Relaxed surfaces of RaSi4O9 (P321)

Miller indices refer to the conventional cell with roughly a = 11.3 Å, c = 4.5 Å. A slab's termination, or an adsorbate's site, needn't be the most stable one. Unless it was free, the lattice is the bulk crystal's, which may come from another functional.

A (11-21) slab (81 O, 9 Ra and 36 Si atoms), relaxed in r2SCAN with the first 47 atoms held:
126
Lattice="12.2415 0 0 -3.6482 11.6852 0 0 0 28.1752" pbc="T T F"
O 10.29 5.992 12.066
O 2.294 10.09 12.124
O 9.228 0.239 12.533
O 4.52 0.736 12.473
O 2.02 1.54 12.534
O 2.898 5.19 12.85
O 7.949 6.501 12.836
O 6.6 8.975 12.912
Si 4.968 9.215 13.045
Si 2.019 11.378 13.049
O -1.13 8.557 13.162
O 6.888 0.721 13.321
Si 3.431 1.653 13.326
Ra 6.85 3.731 13.268
Si 0.555 3.768 13.326
Ra 1.52 7.651 13.268
Ra 8.465 11.511 13.29
O 4.091 3.105 13.617
O -0.11 5.26 13.615
Si -1.707 5.692 13.638
Si 7.591 7.863 13.634
O -0.644 2.67 13.657
O 4.389 7.832 13.746
Si 8.44 0.379 14.122
O 8.948 2.073 14.109
O 8.796 8.838 14.066
O 4.423 10.323 14.092
O 9.755 4.411 14.338
O 1.304 10.627 14.338
O 1.745 3.581 14.411
Si 3.297 4.483 14.451
O 4.862 5.361 14.499
Si 10.259 2.859 14.612
O -2.088 6.836 14.703
O 3.275 0.907 14.8
Si -1.846 8.587 14.78
O -1.46 10.324 14.804
Si 5.079 6.907 14.938
O 6.702 7.25 14.888
O 6.257 11.632 15.013
Si -0.053 11.019 15.201
O 2.516 5.878 15.267
O -0.303 8.233 15.592
O 7.591 0.646 15.651
O 6.168 2.978 15.999
O 10.877 2.481 16.06
O 3.669 3.781 16.061
O 2.852 6.401 7.93
O 0.505 8.138 8.392
Ra 0.57 5.574 8.579
O -0.728 10.465 9.049
O -3.354 10.875 9.139
O 9.991 3.056 9.158
O 6.297 4.211 9.248
O 5.162 6.748 9.241
Si 3.537 7.019 9.189
Si 0.387 9.327 9.394
O 3.415 8.616 9.538
Ra 5.023 1.817 9.559
O 0.34 2.801 9.558
Ra 6.923 9.372 9.576
O 1.688 10.29 9.781
Si -1.973 11.184 9.826
O 2.265 1.042 10.032
Si 6.061 5.587 9.973
O 10.087 0.663 10.087
Si 11.186 2.085 10.207
O 3.953 11.362 10.326
O 7.345 6.628 10.371
Si 9.159 3.336 10.515
O 2.859 6.197 10.523
Si 3.145 9.903 10.575
O 3.101 3.435 10.699
O -0.151 8.581 10.845
O 8.011 2.159 10.901
Si 1.403 2.253 10.914
Si 8.744 0.652 11.011
O 8.526 4.717 11.015
O 9.359 7.95 11.036
O 0.024 1.238 11.201
Si 3.469 4.897 11.347
Si 8.74 6.371 11.347
O 5.131 5.149 11.353
O -2.006 10.384 11.359
O 10.396 2.914 11.475
O 4.511 9.276 11.529
Si -1.567 8.826 11.604
O 0.9 3.668 11.792
O 4.591 7.359 16.395
O -2.628 8.682 16.491
Si 6.686 11.333 16.526
O 8.319 11.094 16.561
Si 7.167 1.806 16.659
O 0.347 10.981 16.736
Ra 1.629 2.12 16.755
Si 4.964 3.569 16.947
Si 2.169 5.905 16.875
Ra 8.636 6.086 16.947
O 6.038 9.9 16.975
O 1.523 7.384 17.138
Si -0.063 7.771 17.132
O 8.434 2.771 17.203
O 1.031 4.772 17.306
Si 10.024 2.468 17.446
Si 9.064 9.894 17.412
O 5.679 4.98 17.466
Ra 3.254 9.979 17.455
O -0.922 6.433 17.615
O 10.096 0.836 17.701
Si 4.927 6.414 17.702
O 6.411 1.005 17.864
O 3.399 5.941 18.017
O 4.421 2.523 18.067
O 10.733 3.779 18.132
O -1.956 10.76 18.135
Si -0.325 10.593 18.171
O 6.128 7.348 18.324
O -0.085 8.984 18.261
Si -0.288 5.024 18.395
Si 6.311 9.05 18.425
O 7.978 9.238 18.472
Si 5.194 1.354 19.04
O 0.492 11.662 19.059
O 5.146 9.554 19.317
O 0.098 5.141 19.857
O 5.715 1.776 20.398

A (10-10) slab (54 O, 6 Ra and 24 Si atoms), relaxed in r2SCAN:
84
Lattice="4.492 0 0 0 11.3875 0 0 0 36.2728" pbc="T T F"
O 1.315 11.085 8.158
O 1.994 8.383 8.551
O 3.482 1.479 8.896
Si 2.122 9.879 8.968
Si 0.146 0.312 9.121
O 3.69 10.333 9.165
Ra 4.326 6.935 9.496
O 1.836 5.197 9.874
O 1.07 1.291 10.149
Si 2.638 1.649 10.281
O 1.481 10.108 10.542
O 2.83 3.002 11.136
O 3.307 0.426 11.252
Si 2.293 4.645 11.279
O 3.58 5.554 11.744
Si 2.518 10.428 11.751
O 3.089 8.947 12.125
O 1.161 6.993 12.372
O 1.181 4.44 12.482
Si 0.114 5.722 13.139
Si 2.329 7.815 13.128
O 2.095 11.062 13.196
Ra 0.038 2.034 13.308
O 3.541 7.006 13.835
O 3.566 4.47 13.989
O 1.563 8.762 14.281
O 1.152 5.791 14.619
Si 1.823 10.343 14.672
Si 2.323 4.734 14.982
O 0.558 11.259 15.06
O 1.562 3.29 15.323
O 3.032 1.317 15.768
O 3.005 10.186 15.761
O 3.006 5.193 16.429
Si 4.049 0.051 16.496
Si 1.875 2.178 16.51
Ra 0.017 7.635 16.466
O 0.595 1.38 17.071
O 0.577 10.266 17.336
O 2.257 3.087 17.835
O 3.024 0.053 17.94
Si 2.642 4.693 17.96
O 1.468 5.747 18.333
Si 1.85 10.387 18.313
O 2.235 8.781 18.438
O 3.915 4.572 18.937
O 3.897 7.073 19.202
Ra 4.475 1.941 19.807
Si 0.443 5.745 19.777
Si 2.617 7.872 19.763
O 1.486 10.887 19.844
O 1.487 4.492 20.512
O 1.46 7.01 20.504
O 2.93 8.984 20.95
O 3.934 5.565 21.213
Si 2.169 10.428 21.291
Si 2.669 4.649 21.601
O 3.34 0.098 21.654
O 2.929 3.068 21.992
O 0.926 10.164 22.283
O 0.951 1.312 22.438
Ra 4.454 7.728 22.965
Si 4.378 0.028 23.134
Si 2.163 2.122 23.145
O 2.397 5.368 23.076
O 3.311 10.133 23.791
O 3.331 1.3 23.9
O 1.403 3.253 24.148
Si 1.974 4.734 24.522
O 0.912 11.248 24.529
O 1.185 6.12 25.021
Si 2.199 10.339 24.994
O 1.662 8.696 25.137
O 3.011 4.414 25.731
Si 1.854 7.343 25.992
O 3.422 6.984 26.124
O 2.656 10.89 26.398
Ra 0.166 1.241 26.776
O 0.802 4.639 27.108
Si 4.346 6.006 27.152
Si 2.37 4.186 27.305
O 1.01 7.173 27.377
O 2.498 2.689 27.722
O 3.177 5.391 28.115

A (11-21) slab (81 O, 9 Ra and 36 Si atoms), relaxed in r2SCAN with the first 44 atoms held:
126
Lattice="12.2415 0 0 -3.6482 11.6852 0 0 0 26.4411" pbc="T T F"
O 10.29 5.992 11.428
O 2.294 10.09 11.487
O 4.52 0.736 11.835
O 9.228 0.239 11.895
O 2.02 1.54 11.896
O 2.898 5.19 12.212
O 7.949 6.501 12.198
O 6.6 8.975 12.275
Si 4.968 9.215 12.408
Si 2.019 11.378 12.411
O -1.13 8.557 12.524
Ra 6.85 3.731 12.63
Ra 1.52 7.651 12.63
O 6.888 0.721 12.683
Si 3.431 1.653 12.688
Si 0.555 3.768 12.688
Ra 8.465 11.511 12.653
O -0.644 2.67 13.02
O 4.091 3.105 12.98
O -0.11 5.26 12.977
Si -1.707 5.692 13
Si 7.591 7.863 12.996
O 4.389 7.832 13.108
O 8.796 8.838 13.428
Si 8.44 0.379 13.484
O 8.948 2.073 13.472
O 4.423 10.323 13.454
O 9.755 4.411 13.701
O 1.304 10.627 13.701
O 1.745 3.581 13.774
Si 3.297 4.483 13.813
O 4.862 5.361 13.861
Si 10.259 2.859 13.974
O -2.088 6.836 14.066
Si -1.846 8.587 14.142
O 3.275 0.907 14.162
O -1.46 10.324 14.167
Si 5.079 6.907 14.3
O 6.702 7.25 14.25
O 6.257 11.632 14.376
O 2.516 5.878 14.629
Si -0.053 11.019 14.563
O 7.591 0.646 15.013
O -0.303 8.233 14.954
O 0.584 7.853 7.812
O -0.65 10.335 8.45
O -3.363 10.772 8.477
O 5.027 6.422 8.645
O 3.938 8.695 8.551
O 0.329 2.611 8.798
O 6.972 4.168 8.845
Si 0.399 9.075 8.774
Ra -0.289 5.522 8.916
Ra 4.908 1.02 9.041
Ra 6.893 9.196 9.012
O 9.233 5.461 9.104
O 1.745 9.989 9.094
O 10.123 3.172 9.176
Si 3.622 7.192 9.186
Si -1.984 11.009 9.182
O 10.047 0.647 9.401
O 2.155 0.875 9.447
Si 11.179 1.919 9.423
Si 6.083 5.43 9.449
Si 8.596 3.839 9.544
O 2.812 5.715 9.505
O 3.849 11.338 9.717
O 7.126 6.545 9.969
Si 3.198 9.647 9.966
O 8.011 2.185 10.133
O 2.95 3.159 10.114
O -0.272 8.38 10.171
Si 8.653 0.674 10.347
Si 1.406 2.211 10.281
O 2.796 7.943 10.395
O 9.257 7.913 10.416
O 5.036 4.736 10.573
Si 8.748 6.205 10.617
O -0.151 1.411 10.686
Si 3.351 4.657 10.67
O -2.016 10.291 10.714
O 4.678 9.378 10.861
O 8.439 4.496 11.02
Si -1.659 8.709 10.987
O 0.811 3.697 11.108
O 10.917 2.379 15.348
O 3.671 3.777 15.524
O 6.245 2.999 15.638
O 4.513 7.44 15.693
Ra 8.394 5.912 15.904
O -2.646 8.645 15.866
O 8.286 10.987 15.856
Si 6.702 11.426 15.932
Ra 1.38 2.062 16.019
O 0.489 10.664 16.02
Si 7.246 1.78 16.118
Ra 3.12 9.852 16.09
Si 2.201 5.981 16.24
O 10.278 4.379 16.401
Si 4.987 3.719 16.471
O 1.501 7.44 16.453
Si -0.089 7.848 16.543
O 1.028 4.818 16.647
O 5.881 10.102 16.555
O 8.522 2.611 16.765
Si 10.224 2.614 16.842
Si 9.063 9.859 16.79
O 5.582 5.17 16.946
O 6.619 7.307 17.016
O 3.287 0.858 17.115
O 10.286 0.91 17.095
Si -0.567 4.82 17.1
O 6.309 0.884 17.169
O -0.817 6.464 17.2
Si 4.93 6.742 17.164
O 3.373 6.071 17.385
Si 6.373 8.83 17.496
O -1.992 10.707 17.528
Si -0.314 10.72 17.501
Si 4.761 1.104 17.745
O -0.17 9.027 17.664
O 4.767 2.762 17.816
O -0.714 3.257 17.867
O 7.901 9.341 17.881
O 4.91 8.25 18.144
O 0.895 11.331 18.578

A (20-21) slab (108 O, 12 Ra and 48 Si atoms), relaxed in r2SCAN with the first 75 atoms held:
168
Lattice="11.3875 0 0 5.6938 13.3405 0 0 0 30.2466" pbc="T T F"
Si 3.582 1.853 12.343
O 10.134 7.305 12.342
O 15.765 11.538 12.325
O 12.655 7.286 12.359
Si 12.418 8.882 12.522
O 4.431 3.177 12.725
O 6.947 3.189 12.714
O 13.875 9.606 12.848
Si 6.747 8.892 13.021
O 11.963 2.658 13.1
Ra 9.477 11.521 13.157
O 11.397 0.213 13.262
O 2.665 1.125 13.513
O 8.324 8.869 13.519
Si 5.694 11.787 13.481
Si 6.752 0.504 13.571
O 11.373 9.444 13.628
O 6.057 7.563 13.724
Si 9.326 7.563 13.724
O 5.837 10.037 13.693
O 5.837 5.089 13.756
O 11.373 5.681 13.821
O 8.359 0.66 13.936
Si 1.059 1.281 13.878
O 8.324 6.257 13.93
Si 5.694 3.338 13.968
O 5.703 1.572 14.187
Ra 9.477 3.605 14.292
O 11.963 12.467 14.349
Si 6.747 6.233 14.428
O 2.488 5.52 14.601
O 6.947 11.937 14.735
O 15.819 11.948 14.724
Si 12.418 6.243 14.926
O 4.378 3.587 15.124
O 10.134 7.821 15.107
O 12.655 7.839 15.09
Si 14.97 13.273 15.106
O 6.867 3.404 15.291
Si 11.388 9.075 15.385
Ra 15.208 9.075 15.385
O 1.173 1.406 15.478
O 10.072 1.223 15.645
Si 3.582 4.878 15.663
O 10.134 10.33 15.663
O 12.655 10.312 15.679
Si 12.418 11.907 15.843
O 4.431 6.202 16.046
O 6.947 6.214 16.035
O 13.875 12.631 16.168
Si 6.747 11.917 16.341
O 11.963 5.683 16.421
Ra 3.784 1.205 16.478
O 11.397 3.238 16.583
Si 11.388 1.472 16.801
O 2.665 4.15 16.833
O 8.324 11.894 16.839
Si 6.752 3.529 16.891
O 11.373 12.469 16.949
O 6.057 10.588 17.045
Si 9.326 10.588 17.045
O 5.837 13.062 17.013
O 5.837 8.114 17.077
O 11.373 8.706 17.142
Si 12.446 4.306 17.199
O 8.359 3.685 17.257
Si 5.694 6.363 17.289
O 8.324 9.282 17.251
O 5.703 4.597 17.508
Ra 9.477 6.63 17.613
O 6.269 2.152 17.67
Si 6.747 9.258 17.749
O 13.875 8.545 17.922
O 10.125 1.633 18.045
O 1.253 1.621 18.056
O 7.892 12.959 7.909
O 9.915 10.989 8.129
O 11.005 1.419 8.193
Si 1.025 0.524 8.604
Ra 3.977 3.147 8.837
O 12.482 4.262 8.809
Si 9.196 12.242 8.757
O 1.716 1.962 8.878
Si 11.51 2.883 8.975
O 10.095 3.868 8.959
O 6.554 7.564 9.113
O 4.441 0.167 9.249
Ra 9.611 8.848 9.623
O 2.922 5.805 9.71
O 6.109 10.198 9.698
O 12.58 12.669 9.678
O 6.122 12.862 9.774
Si 12.786 5.466 9.875
O 8.362 5.803 9.917
Si 6.759 6.154 10.087
O 8.39 11.566 10.08
O 6.031 1.974 10.285
Si 9.337 4.475 10.268
O 6.145 4.583 10.285
O 11.554 6.462 10.255
Si 5.925 8.622 10.374
Si 12.421 11.23 10.543
Si 6.806 11.496 10.46
Si 5.594 0.195 10.598
O 11.363 2.531 10.615
O 8.353 3.22 10.649
O 14.047 10.977 10.629
Ra 9.318 0.413 10.836
O 12.027 9.591 11.008
Si 6.776 3.192 11.091
O 4.433 8.978 11.13
O 11.022 11.813 11.116
O 5.913 6.945 11.193
O 2.513 2.534 11.287
O 7.14 8.953 11.45
O 12.639 4.755 11.519
O 10.154 4.861 11.63
O 4.324 0.635 11.669
Si 12.439 3.118 11.652
Si 14.967 10.245 11.767
O 6.794 0.309 11.969
Si 11.305 6.136 12.073
O 6.823 11.647 12.065
Ra 3.788 6.049 12.276
Si 12.379 9.212 18.33
O 10.106 10.782 18.435
Si 9.177 2.873 18.517
O 4.347 6.671 18.508
O 9.93 13.284 18.546
O 12.541 10.821 18.612
O 6.917 6.591 18.686
Si 11.271 12.112 18.696
O 12.479 4.525 18.751
Ra 15.034 12.43 18.858
O 12.552 13.275 18.954
O 10.056 4.034 19.133
Si 3.509 7.915 19.131
Si 6.558 1.5 19.182
O 7.134 9.334 19.291
O 8.014 2.215 19.497
Si 1.245 1.542 19.73
O 10.907 6.281 19.688
O 11.881 8.527 19.722
O 4.408 9.167 19.715
O 5.733 11.217 19.655
Si 3.993 0.195 20.117
O 2.829 1.435 20.204
O 5.297 1.594 20.206
Si 11.452 4.378 20.17
Ra 3.86 4.388 20.263
O 13.925 7.345 20.314
O 0.478 0.208 20.392
Si 6.833 6.647 20.374
Si 5.931 9.561 20.417
O 11.984 2.811 20.487
Si 12.276 7.002 20.541
O 10.819 12.266 20.45
Si 6.785 12.017 20.611
O 8.386 12.3 20.589
O 8.517 6.814 20.807
O 6.107 5.381 20.939
O 12.653 5.393 20.976
Ra 9.617 9.867 21.031
Si 9.992 6.236 21.137
O 6.222 8.041 21.072
O 10.271 4.704 21.476
O 6.667 10.627 21.623
O 11.06 7.347 21.791

A (02-21) slab (108 O, 12 Ra and 48 Si atoms), relaxed in r2SCAN with the first 67 atoms held:
168
Lattice="11.3875 0 0 -5.6938 13.3405 0 0 0 29.3763" pbc="T T F"
O 4.44 5.137 12.197
O 6.956 5.125 12.208
Si -1.031 6.243 12.271
Si 4.641 6.738 12.327
O 3.063 7.236 12.35
O -2.488 11.651 12.437
O 0.014 10.859 12.525
O -0.575 4.704 12.689
Ra -3.82 9.075 12.729
Si 0 9.075 12.729
O 5.118 0.106 12.769
O 0.014 7.292 12.933
O -2.488 6.5 13.021
O 3.063 10.914 13.108
Si 4.641 11.412 13.131
Si -1.031 11.907 13.188
O -4.431 13.025 13.251
O 4.44 13.013 13.261
Si 0 0.908 13.527
O 5.551 7.301 13.529
Si 7.805 5.383 13.562
O 10.215 2.219 13.715
O 5.684 3.52 13.67
Ra 7.604 1.205 13.822
O 1.316 2.036 13.882
Si -1.059 3.801 13.989
O 1.254 9.235 14.004
O -1.268 9.254 13.988
O 8.722 4.15 14.178
Si 2.061 10.588 14.39
O 5.331 10.588 14.39
O 3.028 3.685 14.601
Si 4.635 4.034 14.79
O -1.268 11.922 14.792
O 1.254 11.94 14.775
O 7.01 5.799 14.897
Ra 1.91 6.63 14.957
O -0.009 4.315 15.109
O 4.521 5.616 15.064
O -0.143 0.534 15.25
Si 2.112 2.452 15.217
Si 5.694 6.927 15.253
O 4.44 8.162 15.518
O 6.956 8.15 15.529
Si -1.031 9.268 15.592
Si 4.641 9.763 15.648
O 3.063 10.262 15.671
O 5.708 0.543 15.846
O 3.206 1.335 15.758
O -0.575 7.729 16.01
Ra -3.82 12.1 16.05
Si 0 12.1 16.05
O 5.118 3.132 16.09
O -2.488 9.525 16.342
O 0.014 10.317 16.254
O 8.757 0.599 16.429
Si 10.335 1.097 16.452
Si 4.663 1.592 16.508
O 1.263 2.71 16.571
O 10.134 2.698 16.582
Si 0 3.933 16.847
O 5.551 10.326 16.85
Si -3.582 8.408 16.883
O -1.173 5.244 17.036
O 5.684 6.545 16.991
Ra 7.604 4.231 17.143
O 1.316 5.061 17.203
O -2.281 11.498 8.233
O -0.851 5.063 8.341
O 0.238 12.782 8.254
O -4.747 11.261 8.399
O 5.568 7.8 8.484
Ra 2.021 0.756 8.58
O 4.932 1.895 8.676
O 7.518 1.772 8.831
O -2.444 9.053 8.819
Si -3.434 10.407 8.872
Si 6.175 0.895 9
O -0.283 7.618 8.998
Si -0.893 11.808 9.011
O -0.545 2.031 9.207
Si -0.903 3.677 9.306
O -0.21 10.366 9.331
O 2.958 3.327 9.357
Ra 7.409 6.264 9.355
Si -0.088 6.024 9.631
Si 4.471 3.144 9.704
Si 4.748 8.424 9.666
Si -1.01 8.905 9.689
O 4.739 10.073 9.706
O 8.928 3.644 9.817
O 3.117 8.191 9.83
O 4.848 12.717 9.86
O 5.579 4.276 10.061
Si 5.923 11.256 10.136
O 0.222 4.337 10.215
O -1.437 12.758 10.196
Si 8.029 2.371 10.317
O -4.128 10.062 10.307
O 1.347 6.387 10.448
Si 10.518 0.889 10.482
Ra 2.333 11.204 10.481
O 6.224 0.605 10.596
O -4.249 12.459 10.577
O -1.366 6.228 10.701
O 8.962 1.176 10.9
O 5.318 7.566 11.036
Si 2.153 7.669 11.031
Si 4.652 0.69 11.33
O 4.661 2.478 11.29
O -1.255 8.904 11.298
O 1.243 8.93 11.447
O 7.1 2.841 11.531
O 2.982 0.86 11.56
O 0.092 1.312 11.691
O 5.432 10.996 11.808
Ra 2.008 3.667 11.925
Si 5.794 3.952 11.943
Si -3.532 12.835 11.97
Si -1.178 6.812 17.205
O -2.769 7.057 17.271
O 1.288 12.239 17.347
O -1.278 12.309 17.367
O 11.056 0.286 17.731
Si 7.857 0.201 17.801
O 3.058 6.789 17.756
O 4.493 1.723 18.099
O 6.951 1.483 18.197
Si 4.647 7.022 18.177
O 7.009 8.702 18.22
O -0.238 7.487 18.31
O -4.251 11.107 18.364
Si 2.053 5.684 18.508
O -0.154 3.657 18.597
Ra 1.943 9.816 18.614
Si 5.809 9.935 18.561
O 4.651 8.57 18.674
O 4.475 11.076 18.793
O 3.039 4.459 19.026
Si -1.28 12.264 19.019
Si 4.812 12.646 18.989
O 3.232 13.212 19.016
O 6.156 4.014 19.112
Si 5.665 1.643 19.427
O -0.742 10.712 19.378
O 4.864 6.033 19.516
Si 4.591 4.324 19.571
O 8.747 3.749 19.694
O -2.757 12.504 19.713
O 5.356 0.037 19.758
O 1.328 6.433 19.757
Ra 1.642 1.938 19.896
Si -0.313 7.131 19.925
O -2.009 8.011 19.897
Si -0.996 4.048 19.981
Si -3.994 11.32 19.964
O -5.336 12.701 20.091
O 4.425 2.836 20.257
O -1.04 5.705 20.267
Si -1.439 9.492 20.279
O 6.261 10.07 20.262
Si 7.278 3.658 20.456
O 6.795 2.11 20.602
O 0.031 8.642 20.715
Ra 7.036 7.448 20.946
O -2.747 10.286 20.88
O -0.308 3.186 21.093
O 6.997 4.819 21.466
